Relaxed surfaces of AgMg2InS4 (Pmn21)

Miller indices refer to the conventional cell with roughly a = 8.1 Å, b = 7.0 Å, c = 6.6 Å. A slab's termination, or an adsorbate's site, needn't be the most stable one. Unless it was free, the lattice is the bulk crystal's, which may come from another functional.

A (110) slab (4 Ag, 4 In, 8 Mg and 16 S atoms), relaxed in r2SCAN:
32
Lattice="6.6226 0 0 0 10.7617 0 0 0 24.133" pbc="T T F"
S 2.609 10.093 7.121
S 5.738 7.453 7.54
Ag 0.271 9.629 7.739
Mg 3.512 8.105 8.026
S 2.462 3.14 8.495
In 3.232 0.841 8.911
S 5.744 0.773 9.059
Mg 0.183 2.906 9.091
S 2.436 6.794 9.743
In 6.575 6.879 9.74
Mg 3.278 4.567 10.294
S 5.726 4.612 10.339
S 2.395 0.066 11.145
Mg 6.562 10.65 11.204
Ag 3.284 8.451 11.523
S 5.85 8.352 11.615
S 2.539 3.802 12.518
Ag 6.595 3.704 12.61
Mg 3.25 1.505 12.929
S 5.706 1.327 12.988
S 2.414 7.542 13.794
Mg 6.589 7.588 13.839
In 3.264 5.275 14.393
S 5.747 5.361 14.39
Mg 3.494 9.248 15.042
S 2.433 0.62 15.074
In 6.544 0.552 15.222
S 5.773 9.015 15.638
Mg 0.2 4.049 16.107
Ag 3.582 2.525 16.394
S 2.427 4.702 16.593
S 5.92 2.061 17.012

A (100) slab (4 Ag, 4 In, 8 Mg and 16 S atoms), relaxed in r2SCAN with the first 16 atoms held:
32
Lattice="6.6226 0 0 0 6.9711 0 0 0 28.7945" pbc="T T F"
In 3.32 1.205 11.299
S 5.797 1.276 11.299
Ag 0.036 5.812 11.299
S 2.599 5.815 11.299
S 2.458 2.361 13.302
Mg 3.315 4.656 13.345
Mg 0.004 2.315 13.353
S 5.769 4.61 13.396
Ag 3.347 1.16 15.399
S 5.91 1.156 15.399
S 2.486 5.695 15.399
In 0.009 5.767 15.399
Mg 0.004 2.315 17.445
S 5.769 4.61 17.401
S 2.458 2.361 17.495
Mg 3.315 4.656 17.452
S 2.505 5.521 7.089
S 5.927 1.241 7.172
Ag 3.567 0.7 7.699
In 0.295 6.125 7.699
Mg 6.608 2.337 9.224
S 5.737 4.61 9.209
Mg 3.283 4.656 9.211
S 2.447 2.346 9.299
In 3.317 1.199 19.519
S 5.811 1.258 19.493
S 2.55 5.815 19.484
Ag 6.529 5.656 19.676
Mg 0.171 2.791 21.105
Mg 3.624 4.456 21.19
S 2.499 2.346 21.538
S 5.821 4.758 21.902

A (010) slab (4 Ag, 4 In, 8 Mg and 16 S atoms), relaxed in r2SCAN:
32
Lattice="6.6226 0 0 0 8.1986 0 0 0 26.0305" pbc="T T F"
S 6.079 4.099 6.978
S 5.811 0 7.23
Ag 3.8 4.099 7.773
In 3.533 0 7.87
Mg 6.534 2.155 8.233
Mg 6.534 6.043 8.233
S 2.417 2.056 8.446
S 2.417 6.142 8.446
S 5.701 2.09 10.602
S 5.701 6.108 10.602
Mg 3.25 2.082 10.781
Mg 3.25 6.116 10.781
Ag 6.6 0 11.784
S 2.391 4.099 11.813
In 6.529 4.099 11.766
S 2.535 0 11.878
S 5.703 0 14.218
Ag 3.289 4.099 14.246
S 5.846 4.099 14.152
In 3.218 0 14.264
Mg 6.561 2.017 15.25
Mg 6.561 6.182 15.25
S 2.389 2.009 15.429
S 2.389 6.19 15.429
S 5.728 2.043 17.584
S 5.728 6.155 17.584
Mg 3.223 1.944 17.798
Mg 3.223 6.255 17.798
In 0.222 4.099 18.16
Ag 0.488 0 18.258
S 2.499 4.099 18.801
S 2.767 0 19.052

A (120) slab (8 Ag, 8 In, 16 Mg and 32 S atoms), relaxed in r2SCAN:
64
Lattice="6.6226 0 0 0 17.8175 0 0 0 26.6177" pbc="T T F"
S 5.848 15.465 7.223
S 2.522 0.077 7.45
S 5.73 4.604 7.728
In 3.559 15.764 7.845
Mg 0.244 17.462 8.043
S 2.526 7.211 8.19
Mg 3.518 5.088 8.438
S 6.011 11.635 8.518
Ag 0.146 6.676 8.68
Mg 6.554 13.848 9.01
S 2.445 14.079 9.125
Ag 3.76 11.765 9.355
Mg 3.3 1.064 9.603
S 5.741 1.061 9.561
S 2.437 3.308 9.687
In 6.579 3.443 9.668
In 3.202 8.074 10.353
S 5.691 8.079 10.491
Mg 6.507 10.404 10.482
S 2.341 10.354 10.795
S 5.744 14.929 11.127
Mg 3.283 14.973 11.287
Ag 0.023 17.312 11.411
S 2.589 17.344 11.41
S 5.838 4.256 11.884
Ag 3.271 4.283 11.975
Mg 6.539 6.605 12.239
S 2.369 6.659 12.236
S 5.716 11.254 12.732
Mg 3.262 11.209 12.879
S 2.43 13.529 13.024
In 6.568 13.53 13.012
In 3.257 0.515 13.605
S 5.742 0.517 13.594
Mg 6.573 2.836 13.738
S 2.404 2.792 13.886
Mg 3.228 7.44 14.379
S 5.68 7.386 14.381
Ag 6.582 9.762 14.643
S 2.527 9.789 14.733
S 5.9 14.518 15.208
Ag 3.334 14.551 15.206
Mg 6.594 16.89 15.331
S 2.433 16.933 15.49
S 5.652 3.691 15.822
Mg 3.195 3.641 16.136
S 2.379 5.966 16.127
In 6.513 5.971 16.265
In 3.268 10.602 16.95
S 5.748 10.737 16.93
Mg 6.611 12.981 17.014
S 2.43 12.984 17.057
Ag 0.449 2.28 17.262
S 5.756 17.784 17.493
Mg 3.242 0.197 17.608
Ag 3.457 7.369 17.938
S 2.699 2.41 18.1
Mg 0.207 8.957 18.179
S 5.837 6.834 18.428
Mg 3.555 14.4 18.575
In 0.248 16.099 18.773
S 2.419 9.441 18.89
S 5.833 13.968 19.167
S 2.537 16.398 19.395
